Relaxed structures from a DFT study of CCC adsorbed on Si-terminated PtSi(011) (axes b < a < c)

They can include metastable forms and reference structures, such as a clean host or a free molecule. Learned potentials proposed many of the starting structures, and made any amorphous part.

A slab (C3Pt48Si48), relaxed in rev-vdW-DF2 with the first 48 atoms held:
99
Lattice="13.2958 0 0 -5.9615 11.8844 0 0 0 22.5" pbc="T T F"
Si 6.135 1.099 6
Si 12.101 1.52 6
Si 1.321 4.07 6
Si 7.286 4.491 6
Si -3.494 7.041 6
Si 2.472 7.462 6
Si 4.988 10.012 6
Si -2.342 10.433 6
Pt 3.877 0.831 6.859
Pt 8.06 2.352 6.859
Pt -0.938 3.802 6.859
Pt 3.245 5.323 6.859
Pt 7.544 6.773 6.859
Pt -1.569 8.294 6.859
Pt 2.729 9.744 6.859
Pt 6.912 11.265 6.859
Pt 10.164 0.376 7.21
Pt 1.167 1.826 7.21
Pt 5.35 3.347 7.21
Pt 9.648 4.797 7.21
Pt 0.535 6.318 7.21
Pt 4.834 7.768 7.21
Pt -4.279 9.289 7.21
Pt 0.019 10.739 7.21
Si 7.906 0.108 8.069
Si 10.422 2.658 8.069
Si 3.091 3.079 8.069
Si 5.607 5.629 8.069
Si -1.723 6.051 8.069
Si 0.793 8.601 8.069
Si 6.758 9.022 8.069
Si -4.021 11.572 8.069
Si 4.608 0.151 9.099
Si 7.124 2.701 9.099
Si -0.206 3.122 9.099
Si 2.31 5.672 9.099
Si 8.275 6.093 9.099
Si -2.505 8.643 9.099
Si 3.461 9.065 9.099
Si 5.977 11.615 9.099
Pt 0.567 0.984 9.958
Pt 4.866 2.433 9.958
Pt 9.049 3.955 9.958
Pt 0.051 5.405 9.958
Pt 4.234 6.926 9.958
Pt 8.533 8.376 9.958
Pt -0.58 9.897 9.958
Pt 3.719 11.347 9.958
Pt 2.127 3.449 10.246
Pt 6.33 4.896 10.216
Pt -2.646 6.42 10.227
Pt 1.54 7.916 10.226
Pt 6.963 0.476 10.271
Pt 11.169 1.968 10.284
Pt 5.803 9.404 10.305
Pt -3.287 10.88 10.289
Si 6.5 7.225 11.043
Si 2.847 1.311 11.118
Si -1.844 4.246 11.124
Si 4.102 4.609 11.11
Si 1.709 10.209 11.115
Si 8.943 1.63 11.178
Si -0.668 7.56 11.176
Si 7.78 10.578 11.17
Si 7.944 4.176 12.206
Si 9.198 7.652 12.201
Si -0.466 1.24 12.311
Si 5.549 1.623 12.294
Si 3.305 7.205 12.287
Si -1.579 10.085 12.32
Si 4.446 10.602 12.304
Si 0.648 4.668 12.452
Pt 9.949 5.437 12.704
Pt 1.026 6.982 12.949
Pt 1.535 2.447 13.015
Pt 5.669 3.932 13.022
Pt 0.415 11.336 13.042
Pt 10.511 0.991 13.093
Pt 7.155 6.387 13.095
Pt -3.903 9.858 13.128
Pt 3.586 0.393 13.181
Pt 3.017 4.877 13.197
Pt 5.218 8.414 13.176
Pt 2.504 9.414 13.207
Pt 7.85 1.982 13.307
Pt -1.278 3.439 13.315
Pt -1.728 7.785 13.286
Pt 6.738 10.851 13.314
Si 1.326 0.227 14.145
Si 0.222 9.005 14.086
Si 3.787 2.698 14.161
Si 9.734 3.368 14.223
Si 4.908 6.132 14.167
Si 7.518 8.611 14.182
Si 2.675 11.678 14.175
Si -1.741 5.574 14.587
C 9.701 5.128 14.985
C 8.775 6.135 15.263
C 8.125 7.223 15.255

A slab (C3Pt48Si48), relaxed in rev-vdW-DF2 with the first 48 atoms held:
99
Lattice="13.2958 0 0 -5.9615 11.8844 0 0 0 22.5" pbc="T T F"
Si 6.135 1.099 6
Si 12.101 1.52 6
Si 1.321 4.07 6
Si 7.286 4.491 6
Si -3.494 7.041 6
Si 2.472 7.462 6
Si 4.988 10.012 6
Si -2.342 10.433 6
Pt 3.877 0.831 6.859
Pt 8.06 2.352 6.859
Pt -0.938 3.802 6.859
Pt 3.245 5.323 6.859
Pt 7.544 6.773 6.859
Pt -1.569 8.294 6.859
Pt 2.729 9.744 6.859
Pt 6.912 11.265 6.859
Pt 10.164 0.376 7.21
Pt 1.167 1.826 7.21
Pt 5.35 3.347 7.21
Pt 9.648 4.797 7.21
Pt 0.535 6.318 7.21
Pt 4.834 7.768 7.21
Pt -4.279 9.289 7.21
Pt 0.019 10.739 7.21
Si 7.906 0.108 8.069
Si 10.422 2.658 8.069
Si 3.091 3.079 8.069
Si 5.607 5.629 8.069
Si -1.723 6.051 8.069
Si 0.793 8.601 8.069
Si 6.758 9.022 8.069
Si -4.021 11.572 8.069
Si 4.608 0.151 9.099
Si 7.124 2.701 9.099
Si -0.206 3.122 9.099
Si 2.31 5.672 9.099
Si 8.275 6.093 9.099
Si -2.505 8.643 9.099
Si 3.461 9.065 9.099
Si 5.977 11.615 9.099
Pt 0.567 0.984 9.958
Pt 4.866 2.433 9.958
Pt 9.049 3.955 9.958
Pt 0.051 5.405 9.958
Pt 4.234 6.926 9.958
Pt 8.533 8.376 9.958
Pt -0.58 9.897 9.958
Pt 3.719 11.347 9.958
Pt 6.357 4.929 10.248
Pt 6.96 0.466 10.267
Pt 11.179 1.969 10.259
Pt 2.137 3.445 10.256
Pt -2.666 6.398 10.26
Pt 1.543 7.909 10.293
Pt 5.797 9.398 10.303
Pt -3.274 10.883 10.25
Si 2.849 1.302 11.116
Si 8.953 1.63 11.125
Si 4.127 4.609 11.122
Si 6.487 7.239 11.094
Si 1.71 10.209 11.133
Si 7.787 10.571 11.141
Si -1.934 4.255 11.157
Si -0.687 7.587 11.156
Si 9.187 7.592 12.175
Si -0.413 1.226 12.313
Si 5.559 1.626 12.29
Si 8.04 4.166 12.261
Si 0.73 4.62 12.293
Si 3.245 7.163 12.323
Si -1.558 10.139 12.253
Si 4.458 10.522 12.302
Pt 10.58 0.953 13.032
Pt 1.567 2.428 13.041
Pt 5.729 3.932 13.028
Pt 9.987 5.385 13.008
Pt -3.894 9.891 13.005
Pt 7.231 6.357 13.135
Pt 0.428 11.322 13.057
Pt 3.599 0.414 13.184
Pt 7.863 1.883 13.214
Pt 3.036 4.86 13.21
Pt 0.892 6.893 13.156
Pt -1.791 7.915 13.235
Pt 5.254 8.341 13.181
Pt 2.492 9.334 13.206
Pt -1.212 3.432 13.287
Pt 6.753 10.81 13.292
Si 9.8 3.129 14.129
Si 0.192 9.086 14.119
Si 1.343 0.189 14.166
Si 3.837 2.701 14.18
Si 4.966 6.081 14.167
Si 7.561 8.628 14.18
Si 2.712 11.633 14.195
Si -0.964 5.643 14.475
C -2.54 6.575 14.798
C 9.647 7.157 15.326
C 8.509 7.717 15.45

A slab (C3Pt48Si48), relaxed in rev-vdW-DF2 with the first 48 atoms held:
99
Lattice="13.2958 0 0 -5.9615 11.8844 0 0 0 22.5" pbc="T T F"
Si 6.135 1.099 6
Si 12.101 1.52 6
Si 1.321 4.07 6
Si 7.286 4.491 6
Si -3.494 7.041 6
Si 2.472 7.462 6
Si 4.988 10.012 6
Si -2.342 10.433 6
Pt 3.877 0.831 6.859
Pt 8.06 2.352 6.859
Pt -0.938 3.802 6.859
Pt 3.245 5.323 6.859
Pt 7.544 6.773 6.859
Pt -1.569 8.294 6.859
Pt 2.729 9.744 6.859
Pt 6.912 11.265 6.859
Pt 10.164 0.376 7.21
Pt 1.167 1.826 7.21
Pt 5.35 3.347 7.21
Pt 9.648 4.797 7.21
Pt 0.535 6.318 7.21
Pt 4.834 7.768 7.21
Pt -4.279 9.289 7.21
Pt 0.019 10.739 7.21
Si 7.906 0.108 8.069
Si 10.422 2.658 8.069
Si 3.091 3.079 8.069
Si 5.607 5.629 8.069
Si -1.723 6.051 8.069
Si 0.793 8.601 8.069
Si 6.758 9.022 8.069
Si -4.021 11.572 8.069
Si 4.608 0.151 9.099
Si 7.124 2.701 9.099
Si -0.206 3.122 9.099
Si 2.31 5.672 9.099
Si 8.275 6.093 9.099
Si -2.505 8.643 9.099
Si 3.461 9.065 9.099
Si 5.977 11.615 9.099
Pt 0.567 0.984 9.958
Pt 4.866 2.433 9.958
Pt 9.049 3.955 9.958
Pt 0.051 5.405 9.958
Pt 4.234 6.926 9.958
Pt 8.533 8.376 9.958
Pt -0.58 9.897 9.958
Pt 3.719 11.347 9.958
Pt -3.286 10.844 10.214
Pt 6.97 0.466 10.262
Pt 11.178 1.967 10.253
Pt 2.132 3.467 10.296
Pt 6.341 4.935 10.293
Pt -2.664 6.423 10.272
Pt 1.541 7.906 10.286
Pt 5.802 9.388 10.254
Si 2.824 1.293 11.027
Si 8.953 1.643 11.126
Si -1.96 4.274 11.116
Si 6.518 7.247 11.118
Si 1.755 10.194 11.116
Si 7.786 10.558 11.113
Si 4.117 4.621 11.17
Si -0.68 7.575 11.176
Si 5.53 1.679 12.22
Si -1.584 10.165 12.25
Si -0.413 1.262 12.299
Si 8.065 4.218 12.295
Si 0.757 4.645 12.312
Si 3.222 7.152 12.307
Si 9.231 7.595 12.294
Si 4.377 10.56 12.311
Pt 0.47 11.431 12.884
Pt 10.55 0.995 13.032
Pt 10.061 5.447 13.04
Pt 5.218 8.371 13.028
Pt -3.932 9.89 13.015
Pt 3.481 0.44 13.064
Pt 1.532 2.473 13.146
Pt 5.732 3.906 13.127
Pt 0.895 6.906 13.113
Pt 7.887 1.96 13.214
Pt -1.222 3.432 13.204
Pt 7.256 6.359 13.194
Pt 2.432 9.335 13.244
Pt 6.683 10.831 13.193
Pt 3.08 4.893 13.307
Pt -1.74 7.944 13.292
Si 1.262 0.205 14.152
Si 3.838 2.636 14.216
Si 9.818 3.171 14.178
Si -1.001 5.719 14.163
Si 4.998 6.144 14.16
Si 7.478 8.666 14.153
Si 2.643 11.643 14.172
Si 0.178 9.295 14.271
C -0.133 10.918 15.043
C 4.317 1.15 15.187
C 5.039 0.078 15.291

A slab (C3Pt48Si48), relaxed in rev-vdW-DF2 with the first 48 atoms held:
99
Lattice="13.2958 0 0 -5.9615 11.8844 0 0 0 22.5" pbc="T T F"
Si 6.135 1.099 6
Si 12.101 1.52 6
Si 1.321 4.07 6
Si 7.286 4.491 6
Si -3.494 7.041 6
Si 2.472 7.462 6
Si 4.988 10.012 6
Si -2.342 10.433 6
Pt 3.877 0.831 6.859
Pt 8.06 2.352 6.859
Pt -0.938 3.802 6.859
Pt 3.245 5.323 6.859
Pt 7.544 6.773 6.859
Pt -1.569 8.294 6.859
Pt 2.729 9.744 6.859
Pt 6.912 11.265 6.859
Pt 10.164 0.376 7.21
Pt 1.167 1.826 7.21
Pt 5.35 3.347 7.21
Pt 9.648 4.797 7.21
Pt 0.535 6.318 7.21
Pt 4.834 7.768 7.21
Pt -4.279 9.289 7.21
Pt 0.019 10.739 7.21
Si 7.906 0.108 8.069
Si 10.422 2.658 8.069
Si 3.091 3.079 8.069
Si 5.607 5.629 8.069
Si -1.723 6.051 8.069
Si 0.793 8.601 8.069
Si 6.758 9.022 8.069
Si -4.021 11.572 8.069
Si 4.608 0.151 9.099
Si 7.124 2.701 9.099
Si -0.206 3.122 9.099
Si 2.31 5.672 9.099
Si 8.275 6.093 9.099
Si -2.505 8.643 9.099
Si 3.461 9.065 9.099
Si 5.977 11.615 9.099
Pt 0.567 0.984 9.958
Pt 4.866 2.433 9.958
Pt 9.049 3.955 9.958
Pt 0.051 5.405 9.958
Pt 4.234 6.926 9.958
Pt 8.533 8.376 9.958
Pt -0.58 9.897 9.958
Pt 3.719 11.347 9.958
Pt 5.798 9.405 10.238
Pt 6.952 0.474 10.266
Pt 11.173 1.966 10.265
Pt 2.14 3.444 10.27
Pt 6.354 4.92 10.253
Pt -2.673 6.412 10.257
Pt 1.542 7.907 10.261
Pt -3.272 10.877 10.282
Si 6.531 7.241 11.034
Si 2.845 1.301 11.13
Si 8.943 1.636 11.122
Si -1.966 4.269 11.112
Si 4.124 4.609 11.13
Si -0.689 7.581 11.124
Si 1.694 10.213 11.118
Si 7.788 10.563 11.127
Si -0.426 1.235 12.288
Si 5.516 1.642 12.3
Si 8.035 4.172 12.269
Si 0.719 4.619 12.29
Si 3.204 7.162 12.302
Si 9.214 7.591 12.292
Si -1.599 10.141 12.296
Si 4.394 10.545 12.275
Pt 5.221 8.324 12.899
Pt 10.538 0.968 13.04
Pt 10.02 5.391 13.027
Pt 0.392 11.342 13.042
Pt 1.549 2.445 13.054
Pt 5.693 3.945 13.08
Pt 7.269 6.363 13.07
Pt 0.896 6.923 13.061
Pt -3.936 9.868 13.099
Pt 3.562 0.417 13.216
Pt 7.828 1.9 13.202
Pt -1.243 3.392 13.192
Pt 3.038 4.895 13.236
Pt -1.793 7.846 13.209
Pt 2.428 9.341 13.195
Pt 6.696 10.835 13.22
Si 9.773 3.137 14.149
Si 1.288 0.179 14.167
Si 3.81 2.719 14.172
Si -1.025 5.678 14.163
Si 5.01 6.115 14.178
Si 7.422 8.693 14.183
Si 0.147 9.095 14.165
Si 2.672 11.628 14.154
C 5.322 6.455 15.932
C 7.205 8.27 15.931
C 6.251 7.375 16.013
